Relaxed surfaces of ZrSc3BN3 (Pm-3m)

Miller indices refer to the conventional cell with roughly a = 4.6 Å. A slab's termination, or an adsorbate's site, needn't be the most stable one. Unless it was free, the lattice is the bulk crystal's, which may come from another functional.

A (100) slab (2 B, 6 N, 6 Sc and 2 Zr atoms), relaxed in RPBE with the first 8 atoms held:
16
Lattice="4.6467 0 0 0 4.6467 0 0 0 21.97" pbc="T T F"
Sc 2.323 2.323 6.232
N 2.323 0 6.253
N 0 2.323 6.253
Zr 0 0 6.43
N 0 0 8.573
Sc 2.323 0 8.573
Sc 0 2.323 8.573
B 2.323 2.323 8.573
N 2.323 0 10.929
N 0 2.323 10.929
Sc 2.323 2.323 10.924
Zr 0 0 10.983
N 0 0 13.082
Sc 2.323 0 13.222
Sc 0 2.323 13.222
B 2.323 2.323 13.373

A (100) slab (2 B, 6 N, 6 Sc and 2 Zr atoms), relaxed in RPBE with the first 8 atoms held:
16
Lattice="4.6467 0 0 0 4.6467 0 0 0 21.97" pbc="T T F"
B 2.323 2.323 6.134
Sc 2.323 0 6.3
Sc 0 2.323 6.3
N 0 0 6.443
Zr 0 0 8.573
N 2.323 0 8.573
N 0 2.323 8.573
Sc 2.323 2.323 8.573
Sc 2.323 0 10.914
Sc 0 2.323 10.914
B 2.323 2.323 10.922
N 0 0 11.038
Zr 0 0 13.117
N 2.323 0 13.269
N 0 2.323 13.269
Sc 2.323 2.323 13.277

A (100) slab with CO added as an adsorbate (4 B, 1 C, 12 N, 1 O, 12 Sc and 4 Zr atoms), relaxed in RPBE with the first 16 atoms held:
34
Lattice="4.6467 4.6467 0 -4.6467 4.6467 0 0 0 21.97" pbc="T T F"
Sc -2.323 2.323 6.232
Sc 2.323 2.323 6.232
N 0 2.323 6.253
N -2.323 4.647 6.253
N 2.323 4.647 6.253
N 0 6.97 6.253
Zr 0 0 6.43
Zr 0 4.647 6.43
N 0 0 8.573
B -2.323 2.323 8.573
Sc 0 2.323 8.573
B 2.323 2.323 8.573
Sc -2.323 4.647 8.573
N 0 4.647 8.573
Sc 2.323 4.647 8.573
Sc 0 6.97 8.573
Sc -2.323 2.323 10.929
N 0.013 2.323 10.946
Sc 2.324 2.323 10.922
N 2.323 4.633 10.946
N -2.324 4.66 10.946
N -0.013 6.97 10.946
Zr 0 0 10.974
Zr 0 4.646 10.974
N 0 0 13.067
N 0 4.647 13.067
Sc -0.033 2.323 13.205
Sc -2.323 4.613 13.205
Sc 2.323 4.68 13.205
Sc 0.033 6.97 13.204
B -2.323 2.323 13.363
B 2.323 2.323 13.459
C -2.313 6.968 14.884
O -2.304 6.965 16.086
